Relaxed surfaces of AlSbZnI (P-3m1)

Miller indices refer to the conventional cell with roughly a = 4.3 Å, c = 15.3 Å. A slab's termination, or an adsorbate's site, needn't be the most stable one. Unless it was free, the lattice is the bulk crystal's, which may come from another functional.

A (0001) slab (2 Al, 2 I, 2 Sb and 2 Zn atoms), relaxed in r2SCAN+rVV10:
8
Lattice="4.305 0 0 -2.1525 3.7282 0 0 0 26.4333" pbc="T T F"
I 0 2.485 7.157
Zn 2.152 1.243 8.47
Sb 2.152 1.243 10.992
Al 0 0 11.93
Al 0 0 14.504
Sb 0 2.485 15.442
Zn 0 2.485 17.963
I 2.152 1.243 19.277

A (0001) slab (4 Al, 4 I, 4 Sb and 4 Zn atoms), relaxed in r2SCAN+rVV10 with the first 8 atoms held:
16
Lattice="4.305 0 0 -2.1525 3.7282 0 0 0 42.1791" pbc="T T F"
Al 0 0 14.504
Sb 0 2.485 15.45
Zn 0 2.485 17.975
I 2.152 1.243 19.293
I 0 2.485 22.886
Zn 2.152 1.243 24.204
Sb 2.152 1.243 26.729
Al 0 0 27.675
I 0 2.485 7.157
Zn 2.152 1.243 8.47
Sb 2.152 1.243 10.992
Al 0 0 11.93
Al 0 0 30.249
Sb 0 2.485 31.188
Zn 0 2.485 33.709
I 2.152 1.243 35.023
